Relaxed structures: Im-3m W(100) on P63mc GaN(10-10)

5 cells of W(100) on 3 of GaN(10-10), with [001] along [1-210]; the film is strained by +0.7% and −1.6% in the plane and +0.4% along its normal. The learned potential PET-MAD placed the film on the substrate, for up to three pairs of terminations. DFT then relaxed up to 6 Å on each side of the interface, with the rest of the substrate held and the rest of the film rigid, and the same atoms of each slab alone.

The strained slab of Im-3m W(100) alone (W40), relaxed in r2SCAN+rVV10:
40
Lattice="3.1824 0 0 0 15.5482 0 0 0 24" pbc="T T F"
W 1.588 1.058 6.614
W 1.586 4.171 6.614
W 1.587 7.285 6.614
W 1.587 10.383 6.614
W 1.586 13.504 6.614
W 3.177 2.617 8.02
W 3.177 5.726 8.02
W 3.177 8.836 8.023
W 3.177 11.946 8.019
W 3.177 15.055 8.022
W 1.586 1.062 9.645
W 1.586 4.171 9.644
W 1.586 7.281 9.646
W 1.586 10.391 9.645
W 1.586 13.5 9.645
W 3.177 2.617 11.201
W 3.177 5.726 11.202
W 3.177 8.836 11.202
W 3.177 11.946 11.201
W 3.177 15.055 11.202
W 1.585 1.062 12.802
W 1.585 4.172 12.802
W 1.585 7.281 12.802
W 1.585 10.391 12.802
W 1.585 13.501 12.802
W 3.177 2.617 14.352
W 3.177 5.726 14.352
W 3.177 8.836 14.352
W 3.177 11.946 14.352
W 3.177 15.056 14.352
W 1.588 1.062 16.004
W 1.588 4.172 16.004
W 1.588 7.282 16.004
W 1.588 10.391 16.004
W 1.588 13.501 16.004
W 0 2.616 17.41
W 0 5.726 17.41
W 0 8.836 17.41
W 0 11.945 17.41
W 0 15.055 17.41
